Relaxed surfaces of Zr5Si3C (P63/mcm)

Miller indices refer to the conventional cell with roughly a = 7.9 Å, c = 5.6 Å. A slab's termination, or an adsorbate's site, needn't be the most stable one. Unless it was free, the lattice is the bulk crystal's, which may come from another functional.

A (22-41) slab (12 C, 36 Si and 60 Zr atoms), relaxed in r2SCAN with the first 44 atoms held:
108
Lattice="13.7952 0 0 6.8976 12.0229 0 0 0 27.0093" pbc="T T F"
Zr 6.898 8.659 11.325
Si 9.682 8.579 11.552
Si 17.908 8.579 11.552
C 6.898 4.033 11.66
Zr 11.496 4.033 11.66
Zr 16.094 4.033 11.66
Si 11.011 11.509 11.768
Si 16.58 11.509 11.768
Zr 13.795 11.43 11.994
Zr 5.297 2.389 12.062
Zr 8.498 2.389 12.062
Si 13.795 8.301 12.345
C 6.898 6.709 12.599
Zr 11.496 6.709 12.599
Zr 16.094 6.709 12.599
Si 13.795 5.117 12.853
Zr 8.498 11.029 13.136
Zr 19.092 11.029 13.136
Zr 13.795 1.988 13.204
Si 2.785 1.908 13.431
Si 11.011 1.908 13.431
C 6.898 9.385 13.538
Zr 11.496 9.385 13.538
Zr 16.094 9.385 13.538
Si 4.113 4.838 13.646
Si 9.682 4.838 13.646
Zr 6.898 4.759 13.873
Zr 5.297 7.741 13.941
Zr 8.498 7.741 13.941
Si 6.898 1.63 14.224
Zr 4.598 0.038 14.478
Zr 9.197 0.038 14.478
C 13.795 0.038 14.478
Si 13.795 10.469 14.732
Zr 12.195 4.358 15.015
Zr 15.396 4.358 15.015
Zr 13.795 7.34 15.083
Si 11.011 7.26 15.309
Si 16.58 7.26 15.309
Zr 4.598 2.714 15.417
Zr 9.197 2.714 15.417
C 13.795 2.714 15.417
Si 9.682 10.19 15.525
Si 17.908 10.19 15.525
Zr 12.19 7.101 7.634
Zr 15.401 7.101 7.634
C 13.795 5.433 7.761
Si 11.077 9.781 7.798
Si 16.514 9.781 7.798
Zr 13.795 9.965 7.754
Zr 4.514 5.176 8.072
Zr 9.281 5.176 8.072
Zr 12.198 4.043 8.48
Zr 15.393 4.043 8.48
Zr 4.686 8.031 8.831
Zr 9.109 8.031 8.831
Si 6.898 9.841 8.794
Si 6.898 6.206 8.949
C 13.795 8.032 8.857
Zr 5.267 0.342 9.445
Zr 8.528 0.342 9.445
Si 4.069 2.983 9.558
Si 9.726 2.983 9.558
Zr 6.898 3.409 9.591
Zr 9.289 10.662 9.692
Zr 18.301 10.662 9.692
C 13.795 10.722 9.76
Si 11.03 6.24 9.898
Si 16.561 6.24 9.898
Zr 13.795 6.173 10.236
Zr 12.183 9.07 10.275
Zr 15.407 9.07 10.275
Si 13.795 3.151 10.441
Zr 2.151 1.339 10.741
C 6.898 1.335 10.653
Zr 11.644 1.339 10.741
Si 6.898 11.539 10.804
Zr 5.281 5.722 11.281
Zr 8.514 5.722 11.281
Zr 6.898 10.097 15.71
Zr 1.624 1.012 15.834
Zr 12.171 1.012 15.834
Si 6.898 7 16.054
Zr 4.7 5.361 16.382
Zr 9.096 5.361 16.382
C 13.795 5.372 16.439
Si 6.898 3.563 16.49
Zr 12.165 9.667 16.796
Zr 15.425 9.667 16.796
Zr 6.898 0.507 16.897
Si 4.112 0.536 17.112
Si 9.683 0.536 17.112
C 13.795 7.986 17.332
Si 2.77 3.691 17.387
Si 11.025 3.691 17.387
Zr 4.763 8.159 17.361
Zr 9.032 8.159 17.361
Zr 13.795 3.365 17.48
Zr 12.158 6.389 17.652
Zr 15.432 6.389 17.652
Si 13.795 0.006 17.908
C 13.795 10.695 18.037
Zr 9.394 10.85 18.284
Zr 18.196 10.85 18.284
Si 6.898 9.681 18.491
Si 11.028 8.546 19.083
Si 16.562 8.546 19.083
Zr 13.795 9.027 19.256
